Relaxed structures: MgSr on amorphous Al2O3

The learned potential PET-MAD made the oxide and the electrode by melting and quenching. DFT then relaxed the atoms toward forces of 0.1 eV/Å.

A periodic stack of oxide and electrode (Al58Mg16O87Sr15), relaxed in r2SCAN:
176
Lattice="10.5 0 0 0 10.5 0 0 0 27.1201" pbc="T T T"
O 1.577 2.193 0
Al 3.027 6.166 0.268
O 6.397 3.841 0.443
O 9.218 4.606 0.393
O 6.692 6.32 0.534
Al 0.571 0.78 0.594
O 3.018 4.429 0.571
Al 5.911 2.164 0.74
O 4.17 1.718 0.858
O 1.214 6.362 1.04
O 1.903 10.105 0.957
Al 3.73 10.456 1.001
Al 1.284 8.203 1.112
Al 2.872 2.881 1.19
Al 5.853 7.861 1.163
Al 7.649 5.009 1.32
O 9.93 8.519 1.38
Al 10.352 5.447 1.526
O 4.232 6.909 1.585
O 5.151 9.695 1.79
O 10.385 1.446 2.081
O 8.934 6.302 2.289
O 6.394 1.7 2.372
O 6.814 7.871 2.649
Al 8.654 8.271 2.748
O 8.224 10.049 2.674
O 0.437 4.383 2.793
O 2.071 8.111 2.756
O 2.507 2.631 2.943
Al 6.48 10.444 2.85
O 7.514 4.389 2.978
Al 0.725 2.665 3.066
Al 3.367 6.855 3.165
Al 9.399 0.714 3.514
Al 6.802 2.929 3.733
O 2.883 5.282 3.865
Al 8.304 5.808 3.94
Al 1.137 8.604 4.141
O 10.372 9.831 4.242
O 8.033 1.682 4.265
Al 6.04 7.878 4.25
O 5.096 3.198 4.357
Al 3.284 3.485 4.448
Al 0.997 5.242 4.362
O 0.024 1.927 4.458
O 4.259 7.728 4.479
O 8.659 7.65 4.453
O 6.164 9.693 4.471
O 6.611 6.25 4.788
O 9.677 5.166 4.881
O 1.048 6.982 4.889
O 1.574 3.815 5.335
O 1.976 9.35 5.491
O 7.213 3.617 5.61
Al 3.493 8.553 5.938
Al 8.23 2.03 6.046
Al 0.505 2.526 6.032
Al 0.297 10.254 6.059
Al 5.442 2.906 6.204
Al 6.743 5.247 6.217
Al 8.594 7.871 6.233
Al 6.2 10.124 6.219
O 3.656 2.641 6.254
O 9.287 0.645 6.516
O 6.485 1.382 6.506
O 1.368 1.131 6.655
Al 9.619 5.005 6.657
Al 1.059 7.32 6.707
O 9.549 3.237 6.779
O 10.213 8.537 6.778
O 7.394 8.967 6.825
O 4.659 9.511 6.768
O 8.195 6.109 6.902
O 2.78 7.441 7.119
O 5.481 4.536 7.183
O 0.535 5.765 7.293
Al 2.832 1.615 7.632
Sr 2.946 4.957 7.629
Sr 8.678 10.095 8.739
Sr 4.107 8.915 9.114
Sr 6.334 4.949 9.629
Mg 1.409 0.199 10.206
Mg 3.578 2.411 10.169
Mg 6.438 1.53 11.104
Sr 0.2 3.327 11.124
Mg 3.242 5.735 11.145
Mg 9.309 7 11.227
Mg 6.784 8.83 11.694
Mg 1.556 8.145 12.021
Mg 9.714 10.256 12.387
Mg 4.19 3.757 13.158
Sr 3.278 0.454 13.436
Sr 7.681 4.655 13.405
Mg 7.146 0.625 13.901
Sr 4.559 7.183 14.313
Sr 0.815 5.695 14.501
Mg 8.158 8.18 14.503
Mg 10.257 1.961 14.639
Mg 0.614 9.112 15.078
Mg 2.449 3.057 15.908
Sr 5.877 2.864 16.232
Mg 5.837 9.795 16.38
Mg 8.75 0.144 16.643
Sr 7.244 6.823 17.828
Sr 2.519 10.28 17.94
Sr 9.916 3.522 18.091
Sr 2.972 6.067 18.354
Al 6.382 3.599 19.209
O 3.38 8.512 19.499
Sr 7.028 0.339 19.862
O 1.154 5.377 19.918
O 6.544 7.748 20.097
O 1.525 10.493 20.191
O 0.318 2.683 20.253
Al 4.779 7.808 20.409
O 4.267 6.102 20.538
O 6.107 2.584 20.606
O 9.343 10.406 20.565
Al 0.19 1.017 20.778
O 9.503 7.418 21.024
Al 2.599 9.319 20.995
Al 1.139 3.983 21.055
Al 0.555 6.551 21.091
Al 7.641 7.233 21.393
O 1.83 7.708 21.66
O 4.47 9.038 21.68
Al 9.479 9.101 21.681
O 2.713 3.615 21.804
Al 4.009 4.925 21.76
O 7.272 0.931 22.34
Al 6.109 2.404 22.339
O 0.431 5.157 22.299
O 7.841 8.755 22.348
O 7.228 5.923 22.355
O 10.326 1.396 22.63
O 2.503 10.328 22.558
O 4.991 3.877 22.819
O 4.643 1.35 22.963
O 7.612 3.183 23.143
O 10.471 9.358 23.087
Al 3.408 2.611 23.248
O 3.571 5.931 23.215
Al 4.223 10.02 23.153
Al 2.571 7.362 23.263
Al 8.701 1.774 23.358
Al 7.231 10.015 23.368
Al 1.118 0.367 23.538
Al 7.515 4.874 23.656
Al 0.253 5.46 24.014
O 1.962 1.851 24.157
O 1.052 7.03 24.203
O 3.456 8.584 24.162
O 5.77 9.796 24.282
Al 4.479 4.987 24.438
O 8.342 0.304 24.487
O 9.06 5.207 24.531
Al 0.141 8.537 24.634
O 3.497 3.567 24.832
O 6.245 4.971 24.905
O 1.282 9.853 25.147
O 9.087 2.534 25.304
O 0.763 4.306 25.305
Al 1.967 3.003 25.528
O 9.422 8.117 25.717
Al 2.813 9.105 25.701
Al 9.552 4.104 25.853
Al 8.366 1.142 26.03
O 4.265 5.92 26.038
Al 5.909 9.998 26.051
O 4.168 9.988 26.441
O 6.645 1.103 26.587
Al 5.808 5.254 26.591
O 2.422 7.855 26.831
O 9.507 0.208 26.984
O 6.977 8.923 27.049
Al 8.865 8.978 27.07

A periodic stack of oxide and electrode (Al58Mg16O87Sr15), relaxed in r2SCAN:
176
Lattice="10.5 0 0 0 10.5 0 0 0 27.0566" pbc="T T T"
O 4.719 1.813 0.124
O 3.982 4.603 0.22
O 10.277 6.833 0.158
Al 5.908 7.915 0.322
O 6.882 3.598 0.421
O 5.756 9.595 0.381
O 0.494 1.04 0.631
Al 0.765 2.787 0.658
Al 5.21 3.438 0.686
O 7.612 7.506 0.752
O 4.594 6.987 1.027
Al 5.691 0.621 1.096
Al 2.476 4.686 1.161
O 0.476 9.043 1.227
Al 8.034 2.808 1.419
O 7.428 1.07 1.545
O 9.779 3.318 1.459
O 2.257 3.01 1.748
Al 0.33 7.354 1.905
O 1.689 6.07 1.967
Al 0.729 0.04 2.138
O 4.951 3.436 2.492
Al 7.766 7.07 2.486
O 4.718 0.807 2.582
O 9.344 6.251 2.565
O 2.285 0.385 2.848
Al 3.463 2.134 2.775
Al 4.636 6.878 2.78
Al 8.08 10.423 2.785
Al 9.614 4.493 2.863
O 6.303 6.112 2.884
O 7.943 3.787 2.956
O 9.797 0.268 3.141
Al 6.291 4.356 3.305
O 4.436 8.467 3.33
O 7.742 8.686 3.272
Al 3.755 10.008 3.351
O 0.668 4.432 3.81
O 3.582 5.859 3.813
Al 1.728 6.059 3.794
O 0.79 7.657 3.76
O 7.619 0.738 4.262
O 2.946 2.488 4.488
Al 1.298 3.105 4.93
Al 9.343 0.668 4.967
O 6.389 4.363 5.029
Al 7.752 8.558 5.149
O 3.965 10.34 5.074
O 10.485 1.975 5.199
O 9.35 9.378 5.443
O 7.569 6.904 5.521
Al 0.378 8.292 5.468
O 1.846 6.062 5.581
Al 3.611 5.952 5.667
Al 6.831 0.86 5.844
Al 3.709 1.435 5.771
O 6.459 9.574 5.92
O 9.246 4.525 5.989
Al 7.652 5.266 6.028
O 5.42 1.967 6.128
Al 4.721 9.037 6.096
O 4.532 7.314 6.187
Al 0.321 5.446 6.402
O 8.364 1.487 6.482
Al 5.558 3.746 6.463
O 1.055 3.809 6.538
O 1.377 9.243 6.537
O 4.067 4.578 6.638
O 10.205 7.058 6.563
Al 9.73 2.832 6.758
O 2.611 1.345 7.062
O 6.798 4.546 7.472
O 4.109 9.618 7.627
Al 2.372 10.166 7.687
Sr 10.098 8.549 8.438
Sr 5.326 6.4 8.464
Sr 2.033 3.041 8.623
Sr 7.652 2.83 9.245
Mg 5.198 10.066 9.184
Mg 2.089 6.374 10.195
Mg 1.875 10.409 10.567
Mg 4.583 3.808 10.848
Sr 7.545 9.116 11.649
Mg 4.68 0.93 11.703
Mg 4.084 8.364 11.792
Mg 6.416 5.672 12.246
Sr 10.001 4.825 12.334
Mg 0.563 8.239 12.254
Mg 2.347 2.69 12.5
Mg 10.128 0.908 12.793
Mg 7.146 2.648 12.893
Mg 3.226 5.583 13.004
Mg 6.01 10.455 14.337
Sr 2.479 10.291 14.546
Mg 5.128 7.464 14.729
Mg 9.212 8.853 14.902
Mg 1.081 3.197 15.284
Sr 4.704 3.3 15.462
Sr 8.109 5.561 15.856
Sr 1.845 6.526 15.947
Sr 8.614 1.542 16.044
Sr 5.797 9.653 17.592
Sr 9.715 8.276 18.586
Sr 0.059 3.833 18.772
Al 7.33 2.288 18.977
Sr 5.943 5.673 19.389
O 8.919 2.389 19.805
O 3.995 7.114 19.975
O 5.587 9.602 20
O 1.227 7.409 20.07
O 1.999 4.659 20.197
O 6.098 1.992 20.407
Al 2.536 6.286 20.485
O 0.919 2.01 20.695
Al 4.3 8.681 20.715
O 2.771 9.723 20.737
O 0.014 10.069 20.847
Al 6.427 0.327 20.926
Al 9.028 6.129 20.888
O 8.778 7.899 20.852
Al 1.269 8.823 21.025
Al 9.683 1.424 21.051
O 3.312 2.126 21.064
O 8.145 0.272 21.261
Al 2.167 0.802 21.271
Al 1.985 3.337 21.281
O 5.026 4.435 21.333
O 7.518 5.409 21.314
Al 4.881 2.72 21.496
Al 9.042 9.347 21.696
O 2.636 6.328 22.34
Al 6.398 4.738 22.409
O 4.666 8.307 22.38
O 5.664 0.357 22.524
O 9.964 5.933 22.473
O 1.021 8.382 22.71
O 9.847 1.979 22.796
O 1.674 0.498 22.96
Al 1.016 6.645 23.002
O 6.965 3.135 23.074
O 1.809 3.425 23.055
O 4.564 2.762 23.356
O 5.864 6.146 23.39
Al 4.089 6.798 23.373
O 9.309 9.532 23.425
Al 5.058 9.495 23.719
Al 5.899 1.617 23.826
Al 8.501 2.565 23.79
Al 0.575 9.767 23.833
Al 1.001 1.924 23.893
Al 3.242 3.637 24.165
Al 9.473 5.486 24.164
O 6.729 8.89 24.313
O 7.575 1.162 24.523
Al 6.752 7.116 24.537
O 3.699 5.329 24.64
O 0.625 6.025 24.617
O 3.859 8.253 24.591
O 9.194 3.885 24.652
Al 8.145 9.982 24.696
O 4.817 0.466 24.79
O 0.222 0.723 25.009
O 8.423 6.736 25.016
O 2.543 2.318 25.204
O 0.972 8.839 25.32
Al 2.645 8.603 25.827
Al 3.608 1.048 25.935
O 5.736 6.873 25.937
O 9.017 9.403 26.172
Al 1.028 6.027 26.293
Al 4.157 6.1 26.318
O 2.545 6.923 26.476
Al 0.334 10.136 26.497
Al 8.887 7.656 26.552
O 2.722 10.185 26.558
O 1.246 4.38 26.939

A periodic stack of oxide and electrode (Al58Mg16O87Sr15), relaxed in r2SCAN:
176
Lattice="10.5 0 0 0 10.5 0 0 0 27.2271" pbc="T T T"
O 4.743 2.681 0.15
O 8.107 9.59 0.119
Al 3.933 1.087 0.214
Al 9.571 5.12 0.518
Al 9.915 9.495 0.542
O 5.836 7.271 0.553
O 9.025 3.39 0.703
Al 2.409 5.44 0.652
O 1.339 9.371 0.732
O 5.14 10.219 0.69
Al 6.359 3.025 0.757
Al 4.422 8.453 0.801
Al 6.857 10.371 1.04
O 10.1 0.721 1.05
O 7.274 1.578 1.072
O 8.41 6.184 1.132
O 0.703 5.114 1.222
O 3.001 6.981 1.284
Al 1.446 0.577 1.387
Al 6.791 6.17 1.605
O 5.97 4.559 1.721
Al 9.108 1.968 1.859
O 3.196 1.116 1.999
O 2.877 4.343 2.047
O 9.712 8.489 2.017
O 4.226 8.726 2.602
O 7.03 9.488 2.634
O 0.504 2.524 2.75
Al 1.231 4.127 2.729
Al 4.468 4.566 2.702
Al 3.185 7.356 2.983
Al 8.263 8.222 3.005
O 7.061 6.887 3.236
O 0.988 10.394 3.164
Al 0.368 8.778 3.339
O 8.315 1.756 3.399
Al 3.877 1.633 3.536
O 4.399 6.143 3.539
Al 5.491 9.46 3.575
O 4.684 3.267 3.844
O 5.364 0.69 3.939
O 1.744 7.744 3.973
Al 0.973 1.381 4.08
Al 7.041 1.3 4.446
O 9.399 8.432 4.407
O 1.356 4.645 4.452
Al 5.828 6.733 4.52
O 2.594 1.613 4.716
O 5.545 8.401 4.964
O 10.389 1.338 5.433
Al 5.336 3.739 5.492
O 7.562 10.498 5.548
O 6.659 2.587 5.646
O 5.944 5.398 5.622
O 8.998 4.185 5.659
Al 0.001 4.9 5.652
Al 1.718 7.38 5.785
Al 2.53 4.417 6.053
O 0.074 6.65 6.067
Al 9.267 7.871 6.106
Al 9.108 0.384 6.208
O 2.775 6.121 6.343
O 3.935 3.477 6.497
O 7.685 7.305 6.509
Al 7.962 3.291 6.677
Mg 6.461 9.056 6.69
O 0.989 3.817 6.808
O 1.95 8.777 6.791
Al 0.272 2.201 7.003
O 9.74 9.403 6.957
Sr 3.478 1.002 7.126
Al 6.631 6.02 7.332
O 8.968 1.888 7.371
O 1.15 0.892 7.696
O 7.083 4.311 7.759
Al 0.848 9.618 7.968
Sr 3.594 7.566 8.358
Sr 5.406 3.944 9.506
Sr 8.584 0.915 9.779
Sr 0.498 5.485 10.481
Sr 6.821 7.554 10.544
Mg 1.441 9.45 10.745
Mg 4.773 0.193 10.892
Mg 2.3 2.198 10.886
Mg 8.097 4.291 12.021
Mg 10.375 1.796 12.688
Sr 3.378 7.055 12.934
Mg 7.575 1.226 13.21
Sr 9.509 8.395 13.324
Sr 4.916 3.261 13.416
Mg 1.25 4.228 13.838
Mg 5.878 9.375 13.796
Sr 2.476 0.349 14.556
Mg 6.605 6.379 14.635
Mg 8.643 3.691 14.96
Mg 9.417 0.711 15.82
Mg 6.097 1.04 16.126
Mg 0.744 3.005 16.615
Sr 0.647 6.586 16.579
Mg 4.504 8.04 16.558
Mg 7.626 8.77 16.665
Sr 3.957 4.082 17.503
Sr 7.824 5.368 18.173
Sr 1.451 0.094 18.713
O 10.077 5.913 18.867
Al 0.951 4.567 19.192
Sr 7.515 1.042 19.404
O 4.163 3.912 19.973
O 9.949 0.578 20.206
O 3.056 1.071 20.158
O 1.051 3.017 20.244
Al 0.043 6.976 20.193
O 0.776 8.612 20.291
O 1.378 5.789 20.527
O 6.892 5.616 20.61
O 8.621 3.208 20.721
Al 2.989 2.733 20.79
Al 10.11 2.217 20.912
Al 5.181 4.936 20.988
O 9.072 7.727 21.004
Al 9.701 9.563 21.219
Al 4.181 0.286 21.321
O 3.366 9.12 21.591
Al 7.688 4.31 21.695
O 4.253 6.293 21.688
Al 7.604 6.977 21.66
Al 1.697 8.68 21.84
Al 2.554 5.703 21.894
O 8.234 10.311 21.975
O 6.045 3.783 22.123
O 2.621 3.922 22.082
O 6.383 8.139 22.073
O 4.007 1.843 22.308
Al 6.473 10.098 22.261
Al 4.604 8.053 22.516
O 1.762 7.123 22.631
O 0.356 9.54 22.624
O 9.983 1.965 22.682
O 8.131 5.654 22.847
Al 5.463 2.418 23.14
O 5.044 9.83 23.303
O 6.847 1.38 23.364
Al 8.581 1.024 23.504
Al 2.949 3.542 23.762
O 0.071 4.794 23.848
Al 0.034 3.032 24.006
O 2.711 5.308 24.009
Al 1.116 6.283 24.122
O 10.16 7.326 24.073
O 4.091 7.745 24.192
O 1.704 2.419 24.438
Al 10.435 9.117 24.369
O 4.559 3.259 24.463
Al 9.018 6.016 24.459
O 8.857 10.031 24.484
O 9.125 2.37 24.923
Al 4.59 9.402 25.014
O 1.523 9.834 24.995
Al 3.543 6.357 25.241
Al 2.234 0.923 25.365
O 7.898 7.148 25.351
O 5.299 5.797 25.46
O 3.961 0.542 25.569
O 6.221 8.897 25.598
O 1.803 6.929 25.705
Al 8.101 8.942 25.699
Al 4.932 4.058 26.029
O 9.248 4.976 25.978
Al 6.257 7.142 25.977
Al 8.477 3.384 26.181
O 10.142 8.703 26.192
O 6.759 3.679 26.37
Al 1.731 8.608 26.393
O 3.356 4.918 26.53
O 3.595 8.589 26.483
O 2.114 1.305 27.073
